Relaxed surfaces of SrNb3O6 (P6322)

Miller indices refer to the conventional cell with roughly a = 5.1 Å, c = 12.3 Å. A slab's termination, or an adsorbate's site, needn't be the most stable one. Unless it was free, the lattice is the bulk crystal's, which may come from another functional.

A (20-21) slab (30 Nb, 60 O and 10 Sr atoms), relaxed in r2SCAN with the first 42 atoms held:
100
Lattice="5.0993 0 0 2.5496 25.4568 0 0 0 27.7919" pbc="T T F"
O 1.702 16.785 11.679
O 3.418 0.203 11.776
Nb 3.387 18.004 11.936
O 5.933 10.356 12.049
Sr 5.099 2.065 12.096
O 6.78 19.234 12.123
Nb 4.225 11.579 12.277
O 1.681 3.924 12.431
O 5.933 12.803 12.505
Sr 5.099 21.094 12.458
Nb 3.387 5.155 12.619
O 3.418 22.956 12.779
O 1.702 6.373 12.875
Nb 6.811 24.176 13.023
O 4.265 16.524 13.161
O 3.397 25.409 13.198
Nb 5.974 17.752 13.364
O 3.397 10.095 13.531
O 4.265 18.98 13.568
Nb 1.712 11.328 13.706
O 4.252 3.674 13.854
O 3.418 12.548 13.95
Nb 0.838 4.892 14.11
O 5.933 22.701 14.224
O 4.231 6.123 14.298
Sr 5.099 14.41 14.271
Nb 4.225 23.925 14.452
Sr 2.55 7.982 14.633
O 1.681 16.27 14.606
O 5.933 25.148 14.68
Nb 3.387 17.5 14.793
O 5.968 9.844 14.953
O 6.802 18.719 15.05
Nb 4.262 11.065 15.197
O 1.716 3.413 15.335
O 5.946 12.298 15.373
Nb 3.424 4.641 15.539
O 1.716 5.868 15.743
O 3.397 22.44 15.705
Nb 6.811 23.673 15.881
O 4.252 16.019 16.028
O 3.418 24.894 16.125
O 3.35 11.019 7.85
Nb 1.94 12.197 8.044
O 3.26 13.561 8.276
O 5.928 10.834 9.125
Nb 4.264 12.066 9.415
O 5.954 13.295 9.475
O 1.732 4.322 9.661
Nb 3.122 5.517 9.818
O 1.801 6.891 10.024
O 3.339 23.385 10.026
Sr 2.659 15.118 10.093
Nb 7.035 24.558 10.227
O 4.374 16.898 10.303
O 0.719 0.451 10.431
Sr 5.256 8.767 10.407
O 3.427 10.572 10.61
Nb 5.724 18.202 10.594
O 4.37 19.515 10.766
O 4.263 4.178 10.903
Nb 1.688 11.825 10.867
O 3.4 13.072 11.036
Nb 0.836 5.392 11.227
O 4.277 6.622 11.2
O 5.932 23.205 11.321
Nb 4.278 24.442 11.581
Nb 5.936 17.265 16.236
Sr 2.569 1.334 16.395
O 3.426 9.576 16.438
O 4.206 18.525 16.432
Nb 1.709 10.838 16.585
Sr 2.415 20.339 16.668
O 4.242 3.16 16.779
O 3.439 12.082 16.831
Nb 0.87 4.403 16.948
O 5.831 22.104 17.04
O 4.255 5.642 17.194
Nb 4.469 23.421 17.211
O 5.829 24.712 17.479
O 1.716 15.843 17.659
Nb 3.379 17.073 17.668
O 6.804 18.295 17.927
O 5.962 9.375 17.973
Nb 4.306 10.623 18.065
O 1.729 2.912 18.269
O 6.006 11.84 18.333
Nb 3.39 4.167 18.403
Sr 2.752 13.734 18.372
O 1.698 5.349 18.738
Sr 4.956 7.271 18.773
O 4.352 15.585 18.887
Nb 5.673 16.963 19.047
O 4.293 18.177 19.209
O 3.333 9.085 19.27
Nb 1.968 10.405 19.404
O 4.301 2.672 19.533
O 3.319 11.723 19.64
Nb 0.619 3.832 19.734
O 4.393 5.2 19.965
